Relaxed point defects in Ru2B3 (P63/mmc)

Each is one defect in a periodic cell, named by the atoms that it adds and removes. Nearby atoms may have rearranged, and its site needn't be the most stable one. Unless it was free, the lattice is the bulk crystal's, which may come from another functional.

Cd in place of one Ru atom (B54CdRu35), relaxed in r2SCAN:
90
Lattice="-8.7292 0 0 4.3646 -7.5597 0 0 0 12.758" pbc="T T T"
B -4.365 -5.88 0.393
B -1.454 -5.879 0.395
B 1.454 -5.879 0.395
B -5.821 -3.359 0.395
B -2.909 -3.359 0.395
B 0 -3.36 0.399
B -7.274 -0.841 0.395
B -4.365 -0.84 0.393
B -1.455 -0.841 0.395
Ru -2.908 -6.72 1.781
Ru 0 -6.72 1.787
Ru 2.908 -6.72 1.781
Ru -4.365 -4.198 1.781
Ru -1.456 -4.2 1.791
Ru 1.456 -4.2 1.791
Ru -5.819 -1.68 1.787
Ru -2.91 -1.68 1.787
Ru 0 -1.679 1.791
B -4.365 -5.88 3.174
B -1.451 -5.881 3.187
B 1.451 -5.881 3.187
B -5.82 -3.356 3.187
B -2.909 -3.356 3.187
B 0 -3.36 3.188
B -7.271 -0.842 3.187
B -4.365 -0.84 3.192
B -1.458 -0.842 3.187
Ru -2.905 -6.722 4.568
Ru 0 -6.718 4.587
Ru 2.905 -6.722 4.568
Ru -4.365 -4.195 4.568
Ru -1.455 -4.2 4.59
Ru 1.455 -4.2 4.59
Ru -5.821 -1.681 4.587
Ru -2.908 -1.681 4.587
Ru 0 -1.68 4.59
B -4.365 -5.88 5.916
B -1.445 -5.872 5.981
B 1.445 -5.872 5.981
B -5.831 -3.355 5.981
B -2.898 -3.355 5.981
B 0 -3.36 5.986
B -7.276 -0.852 5.981
B -1.453 -0.852 5.981
B -4.365 -0.84 5.978
B -2.858 -6.75 6.688
B 2.858 -6.75 6.688
B -4.365 -4.14 6.688
B 0 -6.723 6.767
B -1.456 -4.2 6.776
B 1.456 -4.2 6.776
B -5.817 -1.678 6.767
B -2.913 -1.678 6.767
B 0 -1.679 6.776
Ru -1.451 -5.883 8.16
Ru 1.451 -5.883 8.16
Ru -5.819 -3.354 8.16
Ru -2.911 -3.354 8.16
Ru 0 -3.36 8.162
Ru -7.269 -0.842 8.16
Ru -4.365 -0.84 8.156
Ru -1.46 -0.842 8.16
Cd -4.365 -5.88 8.251
B 0 -6.731 9.562
B -1.453 -4.198 9.556
B 1.453 -4.198 9.556
B -5.81 -1.674 9.562
B -2.919 -1.674 9.562
B 0 -1.683 9.556
B -2.814 -6.775 9.688
B 2.814 -6.775 9.688
B -4.365 -4.089 9.688
Ru -4.365 -5.88 10.987
Ru -1.437 -5.874 10.979
Ru 1.437 -5.874 10.979
Ru 0 -3.36 10.977
Ru -5.834 -3.347 10.979
Ru -2.895 -3.347 10.979
Ru -7.271 -0.859 10.979
Ru -1.459 -0.859 10.979
Ru -4.365 -0.84 10.971
B -2.906 -6.722 12.365
B 0 -6.72 12.372
B 2.906 -6.722 12.365
B -4.365 -4.195 12.365
B -1.451 -4.197 12.378
B 1.451 -4.197 12.378
B -5.819 -1.68 12.372
B -2.91 -1.68 12.372
B 0 -1.685 12.378

Cd in place of one B atom (B53CdRu36), relaxed in r2SCAN:
90
Lattice="-8.7292 0 0 4.3646 -7.5597 0 0 0 12.758" pbc="T T T"
B -1.422 -5.87 0.347
B 1.427 -5.871 0.347
B -5.839 -3.336 0.347
B -2.885 -3.336 0.347
B -7.263 -0.869 0.347
B -1.461 -0.868 0.347
B -4.362 -5.878 0.411
B 0.003 -3.358 0.394
B -4.362 -0.838 0.378
Ru -2.75 -6.809 1.669
Ru 2.756 -6.809 1.669
Ru -4.362 -4.017 1.669
Ru 0.003 -6.704 1.77
Ru -1.462 -4.204 1.777
Ru 1.468 -4.204 1.778
Ru -5.829 -1.686 1.77
Ru -2.895 -1.685 1.77
Ru 0.003 -1.667 1.778
Cd -4.362 -5.878 3.19
B -1.424 -5.899 3.19
B 1.429 -5.899 3.19
B 0.003 -3.358 3.19
B -5.813 -3.323 3.19
B -2.911 -3.323 3.19
B -7.239 -0.853 3.19
B -1.485 -0.853 3.19
B -4.362 -0.839 3.191
Ru 0.003 -6.704 4.611
Ru -1.462 -4.204 4.604
Ru 1.468 -4.204 4.603
Ru -5.829 -1.686 4.611
Ru -2.895 -1.685 4.611
Ru 0.003 -1.667 4.603
Ru -2.75 -6.809 4.712
Ru 2.756 -6.809 4.712
Ru -4.362 -4.017 4.712
B -4.362 -5.878 5.97
B -1.422 -5.87 6.034
B 1.427 -5.871 6.034
B 0.003 -3.358 5.987
B -5.839 -3.336 6.034
B -2.885 -3.336 6.034
B -7.263 -0.869 6.034
B -1.461 -0.868 6.034
B -4.362 -0.838 6.003
B -2.9 -6.722 6.817
B 0.003 -6.722 6.791
B 2.906 -6.722 6.817
B -4.362 -4.19 6.817
B -1.446 -4.195 6.787
B 1.451 -4.195 6.786
B -5.813 -1.676 6.791
B -2.91 -1.676 6.791
B 0.003 -1.686 6.786
Ru -4.362 -5.878 8.172
Ru -1.447 -5.877 8.184
Ru 1.453 -5.877 8.184
Ru -5.82 -3.355 8.184
Ru -2.904 -3.355 8.184
Ru 0.003 -3.358 8.174
Ru -7.27 -0.843 8.184
Ru -4.362 -0.838 8.177
Ru -1.453 -0.843 8.184
B -2.909 -6.717 9.569
B 0.003 -6.727 9.569
B 2.915 -6.717 9.57
B -4.362 -4.201 9.569
B -1.451 -4.198 9.569
B 1.457 -4.198 9.569
B -5.809 -1.674 9.569
B -2.914 -1.674 9.569
B 0.003 -1.68 9.569
Ru -4.362 -5.878 10.967
Ru -1.447 -5.877 10.955
Ru 1.453 -5.877 10.955
Ru -5.82 -3.355 10.955
Ru -2.904 -3.355 10.955
Ru 0.003 -3.358 10.965
Ru -7.27 -0.843 10.955
Ru -4.362 -0.838 10.962
Ru -1.453 -0.843 10.955
B -2.9 -6.722 12.322
B 0.003 -6.722 12.348
B 2.906 -6.722 12.322
B -4.362 -4.19 12.322
B -5.813 -1.676 12.348
B -2.91 -1.676 12.348
B -1.446 -4.195 12.352
B 1.451 -4.195 12.353
B 0.003 -1.686 12.353
